Relaxed point defects in Ru3Si (P4/mmm)

Each is one defect in a periodic cell, named by the atoms that it adds and removes. Nearby atoms may have rearranged, and its site needn't be the most stable one. Unless it was free, the lattice is the bulk crystal's, which may come from another functional.

Hg in place of one Ru atom (HgRu47Si16), relaxed in r2SCAN:
64
Lattice="-5.616 -5.616 6.5897 -5.616 5.616 6.5897 -22.4639 0 13.1794" pbc="T T T"
Hg 0 0 0
Si -2.808 -2.808 3.295
Si -5.616 0 3.295
Si -2.808 2.808 3.295
Ru -4.214 -1.394 4.744
Ru -4.214 1.394 4.744
Ru -8.419 -2.813 6.59
Ru -5.616 -2.707 6.59
Ru -11.232 0 6.59
Ru -8.417 0 6.59
Ru -5.616 0 6.59
Ru -5.616 2.707 6.59
Ru -8.419 2.813 6.59
Ru -9.838 -4.214 8.435
Ru -12.63 -1.398 8.421
Ru -9.834 -1.398 8.421
Ru -12.63 1.398 8.421
Ru -9.834 1.398 8.421
Ru -9.838 4.214 8.435
Si -14.04 -2.808 9.885
Si -11.232 -2.799 9.885
Si -16.848 0 9.885
Si -14.031 0 9.885
Si -11.232 0 9.903
Si -8.433 0 9.885
Si -14.04 2.808 9.885
Si -11.232 2.799 9.885
Ru -12.634 -4.222 11.334
Ru -15.454 -1.402 11.334
Ru -12.678 -1.446 11.288
Ru -9.786 -1.446 11.288
Ru -15.454 1.402 11.334
Ru -12.678 1.446 11.288
Ru -9.786 1.446 11.288
Ru -12.634 4.222 11.334
Ru -19.661 -2.803 13.179
Ru -16.848 -2.801 13.179
Ru -19.555 0 13.179
Ru -16.848 0 13.179
Ru -14.141 0 13.179
Ru -19.661 2.803 13.179
Ru -16.848 2.801 13.179
Ru -21.062 -4.222 15.025
Ru -18.242 -1.402 15.025
Ru -18.242 1.402 15.025
Ru -21.062 4.222 15.025
Ru -23.91 -1.446 15.071
Ru -21.018 -1.446 15.071
Ru -23.91 1.446 15.071
Ru -21.018 1.446 15.071
Si -22.464 -2.799 16.474
Si -25.263 0 16.474
Si -22.464 0 16.456
Si -19.665 0 16.474
Si -22.464 2.799 16.474
Ru -23.858 -4.214 17.923
Ru -23.862 -1.398 17.938
Ru -21.066 -1.398 17.938
Ru -23.862 1.398 17.938
Ru -21.066 1.398 17.938
Ru -23.858 4.214 17.923
Ru -25.279 0 19.769
Ru -29.482 -1.394 21.615
Ru -29.482 1.394 21.615

Hg in place of one Si atom (HgRu48Si15), relaxed in r2SCAN:
64
Lattice="-5.616 -5.616 6.5897 -5.616 5.616 6.5897 -22.4639 0 13.1794" pbc="T T T"
Si -5.616 0 3.295
Si -2.812 0 3.295
Ru -4.215 -1.405 4.744
Ru -4.215 1.405 4.744
Ru -8.424 -2.808 6.59
Ru -5.616 -2.799 6.587
Ru -11.232 0 6.596
Ru -8.415 0 6.592
Ru -5.616 0 6.59
Ru -8.424 2.808 6.59
Ru -5.616 2.799 6.587
Ru -9.831 -4.211 8.435
Ru -12.631 -1.399 8.435
Ru -9.833 -1.399 8.435
Ru -12.631 1.399 8.435
Ru -9.833 1.399 8.435
Ru -9.831 4.211 8.435
Si -14.029 -2.797 9.885
Si -11.232 -2.808 9.885
Si -8.435 -2.797 9.885
Si -16.848 0 9.885
Si -14.04 0 9.885
Si -11.232 0 9.885
Si -8.424 0 9.885
Si -14.029 2.797 9.885
Si -11.232 2.808 9.885
Si -8.435 2.797 9.885
Ru -12.633 -4.211 11.334
Ru -15.443 -1.401 11.334
Ru -12.631 -1.399 11.334
Ru -9.833 -1.399 11.334
Ru -15.443 1.401 11.334
Ru -12.631 1.399 11.334
Ru -9.833 1.399 11.334
Ru -12.633 4.211 11.334
Ru -19.656 -2.808 13.179
Ru -16.848 -2.799 13.182
Ru -19.647 0 13.177
Ru -16.848 0 13.179
Ru -14.049 0 13.177
Ru -11.232 0 13.173
Ru -19.656 2.808 13.179
Ru -16.848 2.799 13.182
Ru -23.936 -1.472 14.945
Ru -20.992 -1.472 14.945
Ru -23.936 1.472 14.945
Ru -20.992 1.472 14.945
Ru -21.059 -4.215 15.025
Ru -18.249 -1.405 15.025
Ru -18.249 1.405 15.025
Ru -21.059 4.215 15.025
Si -22.464 -2.812 16.474
Hg -22.464 0 16.474
Si -19.652 0 16.474
Si -22.464 2.812 16.474
Ru -23.869 -4.215 17.924
Ru -23.869 4.215 17.924
Ru -23.936 -1.472 18.004
Ru -20.992 -1.472 18.004
Ru -23.936 1.472 18.004
Ru -20.992 1.472 18.004
Ru -25.281 0 19.772
Ru -29.485 -1.401 21.614
Ru -29.485 1.401 21.614
